Relaxed structures: amorphous La92Zr8 oxynitride with 10% N

A learned potential made each cell by melting and quenching, and DFT then relaxed it at 0 K.

A cell of the glass, with its volume free (La38N6O54Zr3), relaxed in r2SCAN+rVV10:
101
Lattice="12.0433 0 0 0 12.0433 0 0 0 12.0433" pbc="T T T"
N 0.72 5.892 0.07
O 3.696 5.637 0.422
O 1.945 3.007 0.767
La 4.162 8.117 0.81
La 0.04 1.542 0.887
La 8.354 10.133 0.875
O 10.11 5.459 0.96
O 6.092 9.542 0.974
O 7.441 0.328 1.058
O 4.729 2.224 1.055
O 6.313 6.595 1.139
O 2.895 10.177 1.094
La 5.238 11.808 1.15
Zr 2.028 4.97 1.336
La 11.343 7.414 1.303
Zr 0.743 10.472 1.369
O 9.904 1.902 1.531
O 10.669 10.637 1.501
La 5.63 4.478 2.05
N 1.163 0.092 2.482
La 3.055 1.714 2.732
O 7.471 3.122 2.815
La 10.308 3.912 2.76
O 9.138 7.904 2.777
O 0.589 9.028 2.892
O 3.458 4.198 2.981
O 1 5.861 2.952
La 6.63 8.148 3.105
La 8.436 0.892 3.198
O 4.371 8.367 3.165
O 0.441 2.965 3.257
O 7.842 10.496 3.402
O 4.457 11.841 3.372
La 10.224 9.828 3.846
La 2.964 10.128 3.89
O 6.36 5.686 4.028
La 0.085 0.951 4.658
O 9.995 2.139 4.692
La 1.994 4.111 4.744
N 9.5 4.823 4.657
La 0.906 7.338 4.759
O 2.511 1.82 4.994
La 8.925 6.903 5.016
La 7.541 3.566 5.09
O 7.314 1.052 5.311
O 1.368 10.992 5.528
N 10.377 11.42 5.465
O 6.962 8.236 5.608
La 6.244 10.984 5.59
O 2.946 7.552 5.722
N 10.926 8.112 5.757
La 5.03 6.311 5.871
O 4.074 10.32 6.05
O 0.492 5.468 6.259
La 10.726 3.866 6.389
O 3.611 4.334 6.447
La 2.946 0.323 6.81
O 6.408 4.685 6.924
La 9.1 0.617 6.974
O 0.244 2.149 7.005
La 11.816 10.253 7.062
O 8.832 3.011 7.28
O 5.252 0.451 7.433
O 9.241 6.206 7.392
O 7.485 10.641 7.605
La 5.08 2.825 7.711
Zr 11.083 7.135 7.688
La 3.199 8.723 7.657
O 5.297 7.651 7.91
La 7.671 8.257 7.979
La 1.826 4.37 8.14
O 0.811 8.231 8.085
O 1.804 11.144 8.507
O 3.051 2.118 8.557
O 10.765 11.717 8.579
O 10.127 8.642 8.659
La 7.85 4.441 8.818
O 2.89 6.198 8.862
O 11.734 5.646 9.048
La 0.403 1.2 9.232
O 7.176 1.808 9.43
La 6.397 11.799 9.389
O 5.071 4.019 9.754
O 7.292 6.658 9.767
La 4.888 6.404 9.929
O 1.181 3.273 10.114
La 1.387 7.299 10.33
La 10.583 10.132 10.448
N 3.53 8.523 10.503
La 2.673 10.698 10.703
O 10.814 1.96 10.828
O 8.526 11.231 10.787
O 4.447 0.201 10.914
O 8.758 4.173 10.908
La 3.628 2.626 11.01
La 11.266 4.385 10.962
La 8.597 1.739 11.475
O 0.673 11.773 11.523
O 0.436 9.02 11.736
O 9.557 8.321 11.793
La 8.256 6.401 11.932

A cell of the glass, with its volume free (La38N6O54Zr3), relaxed in r2SCAN+rVV10:
101
Lattice="11.9512 0 0 0 11.9512 0 0 0 11.9512" pbc="T T T"
La 7.537 0.164 0.182
O 5.241 11.382 0.556
La 9.221 8.016 0.684
O 2.566 4.422 0.799
O 5.203 6.313 0.794
O 11.171 9.638 0.897
O 0.975 7.008 1.05
O 9.518 1.434 1.163
La 5.582 9.129 1.161
La 2.885 11.599 1.297
O 3.164 8.951 1.39
N 1.007 1.495 1.848
O 8.706 3.908 1.891
La 3.085 6.413 2.006
La 11.286 11.894 1.991
O 5.208 3.391 2.169
La 6.858 5.462 2.212
O 7.427 7.745 2.249
La 11.142 4.643 2.266
La 2.655 2.979 2.713
O 7.507 0.507 2.756
La 0.201 8.461 2.932
Zr 8.858 2.146 3.021
O 10.553 6.664 3.013
O 3.54 0.795 3.111
O 5.267 9.956 3.483
O 0.654 10.671 3.631
La 5.602 1.52 3.679
O 0.996 4.308 3.742
O 4.99 6.033 3.707
O 9.825 9.363 3.76
La 7.641 10.051 3.753
O 10.283 0.758 3.919
O 2.204 7.353 3.95
O 10.166 3.399 4.06
O 7.334 3.134 4.292
La 4.555 8.121 4.698
La 2.741 11.179 4.727
O 3.873 3.063 4.834
La 0.124 2.252 4.923
La 9.467 7.144 5.1
O 7.044 8.18 5.19
La 5.498 4.616 5.495
La 0.991 5.935 5.514
La 10.639 10.743 5.453
O 11.543 8.176 5.63
O 4.642 0.603 5.734
O 8.299 10.987 5.778
N 1.665 0.757 6.088
La 8.905 3.618 6.176
O 3.419 9.569 6.178
O 10.759 5.343 6.331
O 7.549 5.578 6.435
Zr 3.308 2.005 6.593
O 10.705 2.156 6.729
O 1.764 3.672 6.811
O 4.92 6.749 6.881
La 6.357 11.594 6.955
O 7.574 1.748 7.13
Zr 6.894 7.555 7.12
O 4.738 3.417 7.401
O 1.913 6.781 7.42
O 9.006 7.866 7.374
O 6.07 9.342 7.759
O 10.941 10.765 7.843
La 11.541 8.063 8.006
La 3.428 8.481 8.104
La 1.195 11.815 8.333
O 3.444 0.901 8.409
La 9.586 0.884 8.439
La 11.757 3.64 8.357
La 3.211 4.946 8.417
La 6.602 2.826 8.948
O 1.316 9.336 8.975
N 8.951 3.59 9.058
O 7.101 7.274 9.212
La 9.096 6.031 9.299
O 11.456 5.963 9.285
O 6.558 11.934 9.328
N 11.702 1.384 9.454
La 7.911 9.634 9.584
O 1.745 3.843 9.813
O 5.202 4.674 9.919
O 2.977 6.736 10.162
O 10.025 8.535 10.165
La 4.403 11.718 10.264
O 4.257 9.26 10.442
O 9.209 11.627 10.454
La 5.331 6.867 10.566
La 11.218 10.551 10.662
La 0.939 5.604 11.134
N 1.62 11.255 11.207
O 6.869 2.351 11.291
La 2.067 8.865 11.311
La 1.147 2.032 11.37
La 9.167 3.372 11.55
O 8.651 5.868 11.65
O 3.5 1.538 11.727
La 4.707 3.451 11.912
O 11.439 3.938 11.919
N 7.565 9.568 11.864

A cell of the glass, with its volume free (La36N6O53Zr4), relaxed in r2SCAN+rVV10:
99
Lattice="11.959 0 0 0 11.959 0 0 0 11.959" pbc="T T T"
O 0.151 5.335 0.008
N 4.757 11.307 0.048
O 7.241 1.745 0.134
La 9.778 6.248 0.135
Zr 6.125 6.333 0.26
N 4.479 7.592 0.837
O 7.568 11.007 0.784
La 9.622 0.883 0.993
La 0.145 9.596 1.033
O 7.553 7.515 1.193
Zr 6.082 0.533 1.35
N 4.495 1.829 1.483
Zr 4.09 3.75 1.567
La 2.554 0.334 1.652
La 11.945 3.713 1.67
N 5.725 4.966 1.707
La 9.023 9.401 1.77
La 7.65 3.566 1.93
O 2.339 4.74 1.942
La 5.578 9.383 1.864
O 9.595 4.87 2.118
O 10.525 7.785 2.615
O 1.26 10.754 2.832
O 10.034 11.224 2.806
O 10.642 2.051 2.891
O 4.569 11.411 2.979
O 7.059 1.171 3.064
La 4.232 6.385 3.351
La 8.428 6.514 3.554
O 7.561 9.371 3.628
O 2.207 1.521 3.737
O 4.514 8.652 3.748
O 4.251 3.753 3.831
O 0.09 4.492 3.877
La 11.894 0.378 4.218
La 4.728 1.473 4.217
O 7.744 4.197 4.203
O 6.201 6.612 4.542
La 11.926 6.828 4.462
La 2.832 10.1 4.517
La 8.405 11.679 4.634
La 10.011 3.56 4.8
La 2.084 3.815 4.835
O 2.419 6.12 4.862
O 1.212 8.721 5.25
N 9.863 5.931 5.293
La 6.214 8.817 5.512
O 11.871 2.139 5.949
O 10.501 11.372 5.881
O 8.537 1.675 6.025
O 6.691 11.113 6.131
La 6.596 5.066 6.198
O 1.715 11.405 6.243
O 4.263 1.022 6.426
O 4.082 9.108 6.462
La 2.557 7.214 7.01
La 0.053 9.833 7.048
O 0.182 6.951 7.138
O 7.484 7.098 7.078
O 2.649 3.679 7.214
La 6.563 1.292 7.386
La 1.776 1.582 7.351
O 4.749 6.144 7.408
La 9.805 6.535 7.573
La 10.215 1.194 7.704
La 3.78 10.974 7.798
O 6.343 3.599 8.185
O 10.468 8.658 8.439
O 9.716 3.403 8.604
O 1.935 9.06 8.671
La 4.128 4.547 8.916
La 6.122 7.736 8.876
O 11.438 11.335 8.901
O 8.227 0.645 9.095
O 0.256 1.882 9.144
O 5.225 0.713 9.233
O 4.976 9.711 9.337
O 2.41 0.189 9.439
O 2.156 5.959 9.511
La 0.297 7.524 9.729
O 10.435 5.946 9.796
La 11.588 3.883 10.023
La 9.714 10.085 10.014
La 8.037 3.16 10.144
O 7.602 9.028 10.055
O 5.317 6.173 10.318
La 6.613 11.126 10.388
Zr 0.523 0.287 10.574
La 3.81 1.439 10.868
La 3.245 9.504 10.92
O 3.757 3.835 11.415
O 7.767 5.009 11.631
O 10.502 8.48 11.571
O 10.112 2.959 11.65
O 1.497 8.14 11.726
N 10.917 11.408 11.742
O 1.691 10.944 11.801
O 1.266 1.743 11.937
La 2.516 6.034 11.858

A cell of the glass, with its volume free (La38N6O54Zr3), relaxed in r2SCAN+rVV10:
101
Lattice="12.0312 0 0 0 12.0312 0 0 0 12.0312" pbc="T T T"
O 3.942 6.95 0.041
O 6.658 5.415 0.419
La 8.098 7.52 0.485
La 8.143 2.024 0.631
O 10.639 2.497 0.746
La 1.656 3.259 1.03
O 8.614 11.826 0.951
O 5.583 1.235 1.119
La 6.272 10.892 1.278
N 4.079 3.868 1.411
O 10.125 5.581 1.416
O 1.318 10.452 1.449
La 3.103 0.032 1.498
Zr 4.926 5.822 1.484
La 2.881 8.577 1.513
La 11.138 0.128 1.726
La 11.271 8.087 1.678
O 1.221 1.284 2.138
O 6.286 7.523 2.111
N 7.761 3.005 2.751
La 8 5.405 2.789
O 3.608 6.814 2.821
O 4.152 10.232 2.811
O 9.191 7.827 2.857
N 1.058 4.16 3.02
O 10.859 10.15 3
La 5.305 2.809 3.242
La 10.792 3.677 3.231
O 5.752 5.151 3.372
O 0.888 7.843 3.359
O 6.932 11.424 3.461
O 3.651 0.959 3.619
O 10.46 1.465 3.681
La 8.623 9.812 4.057
La 0.963 10.253 4.187
La 2.034 5.913 4.277
La 8.186 1.242 4.439
La 1.783 2.231 4.42
La 5.368 7.454 4.382
O 9.424 5.244 4.593
La 4.87 11.2 4.829
La 10.682 7.188 5.282
O 6.318 9.384 5.331
O 0.769 0.285 5.389
O 5.976 1.409 5.389
O 3.697 3.503 5.465
O 11.87 3.387 5.565
O 9.352 11.526 5.598
O 3.536 7.015 5.92
O 11.981 9.224 5.945
O 2.768 10.184 5.883
O 9.123 8.67 6.057
O 0.673 6.449 6.228
O 6.508 6.502 6.209
La 10.929 1.442 6.345
O 8.797 2.506 6.535
La 8.149 4.791 6.524
Zr 4.94 2.484 6.701
La 1.869 8.325 7.193
La 10.337 10.301 7.31
O 9.978 6.007 7.395
La 7.01 8.59 7.428
La 2.018 11.889 7.444
La 0.064 4.658 7.595
La 4.469 5.762 7.631
N 6.158 3.737 7.785
N 3.961 1.156 7.92
N 0.568 1.805 8.202
O 2.302 4.806 8.309
O 9.795 0.319 8.725
O 5.412 9.851 8.688
La 7.854 1.743 8.768
O 12.001 9.128 8.829
O 8.842 9.312 8.809
O 6.102 6.884 9.073
O 3.133 7.476 9.108
La 2.548 2.752 9.339
La 10.274 7.469 9.395
O 2.405 10.948 9.489
O 11.889 5.876 9.766
La 4.728 11.721 9.824
La 11.271 1.532 10.133
O 9.322 3.032 10.051
La 6.883 4.918 10.127
O 7.074 0.096 10.195
La 4.971 8.415 10.439
O 4.204 4.239 10.471
La 2.104 6.055 10.559
O 8.851 6.089 10.672
La 0.85 9.938 10.845
La 8.902 10.713 10.752
O 6.638 2.765 10.947
O 0.826 3.563 10.903
O 3.281 1.566 11.42
La 10.581 4.597 11.444
O 11.285 11.59 11.356
O 10.087 8.673 11.654
O 7.067 9.337 11.669
Zr 4.814 2.81 11.846
O 4.223 10.341 11.918
O 1.148 7.826 11.999

A cell of the glass, with its volume free (La38N6O54Zr3), relaxed in r2SCAN+rVV10:
101
Lattice="12.0916 0 0 0 12.0916 0 0 0 12.0916" pbc="T T T"
O 8.01 7.482 0.132
O 4.974 8.048 0.085
O 7.257 4.836 0.222
O 11.359 8.982 0.204
O 1.86 6.28 0.276
O 5.911 10.974 0.287
O 2.585 0.123 0.357
O 1.741 3.076 0.428
N 4.937 2.535 0.524
O 10.328 5.34 0.566
O 8.742 10.229 0.965
O 11.72 11.933 0.951
La 9.904 2.804 1.437
La 11.851 6.988 1.542
La 3.331 4.429 1.632
La 3.085 8.329 1.564
La 6.669 9.096 1.555
Zr 8.39 6.032 1.688
La 4.439 12.07 1.793
O 8.237 1.224 1.982
La 1.212 1.353 2.049
La 10.813 10.333 2.142
La 6.601 2.98 2.284
O 0.812 8.874 2.619
O 4.509 9.768 2.73
N 8.68 4.319 2.763
O 6.931 7.061 2.851
O 9.669 7.253 2.906
O 11.288 2.06 3.013
O 3.298 6.422 3.091
O 2.278 3.244 3.259
O 2.847 0.426 3.377
O 4.965 3.998 3.512
O 5.731 0.978 3.614
O 0.138 6.131 3.634
O 7.171 10.075 3.805
La 7.864 0.264 4.331
La 5.397 6.087 4.396
O 10.104 11.141 4.401
La 10.118 5.346 4.568
La 3.852 2.026 4.746
La 8.182 8.365 4.709
La 1.755 4.873 4.844
La 1.348 8.065 4.777
La 4.962 10.373 5.043
La 11.029 1.729 5.326
O 8.755 2.185 5.415
O 11.692 3.928 5.385
O 7.551 5.659 5.608
O 3.239 8.985 5.951
O 3.857 6.04 6.175
N 6.126 8.224 6.23
Zr 10.813 10.685 6.222
N 0.185 9.272 6.29
O 3.585 0.042 6.364
O 6.608 11.611 6.392
O 0.301 12.047 6.414
O 2.345 3.191 6.468
O 0.82 6.407 6.513
O 5.423 2.896 6.593
La 7.554 3.661 6.722
O 9.366 9.087 6.784
O 9.997 5.767 6.992
Zr 4.399 7.732 7.277
O 9.694 11.921 7.421
La 2.038 10.396 7.479
O 11.486 2.256 7.603
La 11.92 4.511 7.721
La 7.952 6.921 7.726
La 5.156 0.806 7.893
La 1.546 1.44 7.882
La 11.49 7.753 7.944
La 3.91 4.368 8.035
La 7.868 10.589 8.177
O 3.7 9.175 8.631
N 7.372 4.855 9.014
N 4.338 6.493 9.043
O 0.796 9.244 9.248
O 3.327 12.046 9.308
La 10.37 1.219 9.391
O 4.781 2.629 9.424
O 1.955 3.443 9.379
O 0.537 6.199 9.482
O 9.585 7.199 9.478
O 6.965 8.709 9.563
O 6.446 11.902 9.604
O 0.413 0.577 9.802
O 10.906 3.662 9.903
La 2.341 7.575 10.142
O 9.291 11.152 10.196
La 4.727 10.284 10.447
La 9.28 5.114 10.492
La 6.148 6.791 10.702
La 6.548 3.123 10.79
La 3.131 1.825 10.955
La 0.657 4.5 11.064
La 9.414 8.932 11.063
O 8.716 2.151 11.175
La 0.828 10.837 11.254
O 2.657 9.416 11.582
La 7.911 12.09 11.876

A cell of the glass, with its volume free (La38N6O54Zr3), relaxed in r2SCAN+rVV10:
101
Lattice="12.1236 0 0 0 12.1236 0 0 0 12.1236" pbc="T T T"
O 10.193 11.56 0.092
O 8.515 5.164 0.274
N 5.857 7.642 0.332
O 0.11 8.642 0.262
La 5.751 0.467 0.413
La 0.337 1.022 0.652
O 5.233 4.802 0.731
La 9.338 3.075 0.936
La 10.503 7.078 0.961
La 7.483 9.068 0.973
La 1.995 10.078 1.055
O 4.536 2.263 1.192
La 0.803 4.389 1.178
La 3.775 6.633 1.272
O 7.464 11.49 1.806
O 10.862 4.932 1.988
O 10.718 1.671 2.368
O 1.583 6.185 2.361
O 1.544 2.562 2.523
La 6.932 5.512 2.463
La 9.814 11.721 2.546
O 8.762 7.273 2.58
O 0.623 11.421 2.677
O 8.451 3.858 3.069
O 6.439 9.342 3.221
La 3.827 2.443 3.308
O 2.754 9.272 3.297
O 4.511 6.337 3.484
N 4.773 0.259 3.7
Zr 6.552 11.429 3.691
O 5.763 3.742 3.901
La 10.061 5.347 4.142
O 8.14 0.57 4.195
La 12.075 2.229 4.335
O 9.917 10.187 4.329
La 2.506 11.438 4.407
La 4.595 8.556 4.498
La 12.057 9.109 4.543
La 1.891 5.914 4.622
La 8.265 8.522 4.748
O 6.973 6.19 4.869
La 7.568 2.657 4.974
O 12.105 4.534 5.001
O 3.333 4.092 5.132
Zr 5.098 5.213 5.198
O 10.372 7.392 5.305
O 1.824 1.324 5.476
O 6.863 10.661 5.549
O 9.062 4.311 6.043
N 1.096 7.66 5.96
O 3.782 10.156 5.981
O 0.853 10.555 6.049
N 10.809 1.269 6.215
O 4.142 6.797 6.182
La 8.842 11.749 6.561
O 7.728 8.271 6.929
O 5.69 4.426 7.018
La 2.866 2.731 7.052
N 7.849 1.652 7.262
La 7.694 5.96 7.26
La 11.559 6.687 7.325
La 5.369 11.418 7.298
La 0.111 0.114 7.482
La 2.265 9.051 7.512
La 9.844 2.92 7.656
O 4.507 1.399 7.853
O 2.261 4.645 8.371
La 4.19 5.936 8.448
O 9.512 6.96 8.525
O 7.399 10.991 8.464
O 1.367 1.746 8.655
O 11.258 4.6 8.675
O 10.35 11.414 8.795
La 6.327 2.63 8.946
O 3.829 10.633 8.913
O 0.318 8.344 8.975
O 8.11 4.346 9.105
La 8.053 8.811 9.123
O 6.325 7.192 9.243
O 3.231 7.78 9.302
La 0.873 3.658 9.973
O 5.029 4.368 10.093
La 2.938 0.345 10.162
La 9.811 5.523 10.257
La 8.555 12.005 10.448
O 4.816 1.735 10.716
La 4.723 9.203 10.707
La 11.417 10.111 10.699
La 1.414 7.243 10.763
La 6.61 5.824 11.159
O 6.947 10.372 11.189
N 1.052 11.418 11.303
O 7.701 1.703 11.377
O 9.166 7.97 11.377
O 11.839 5.769 11.452
O 2.175 2.383 11.552
O 11.294 2.86 11.737
Zr 4.045 3.423 11.709
O 2.611 5.098 11.726
O 2.983 8.344 12.048
O 4.006 11.138 11.991
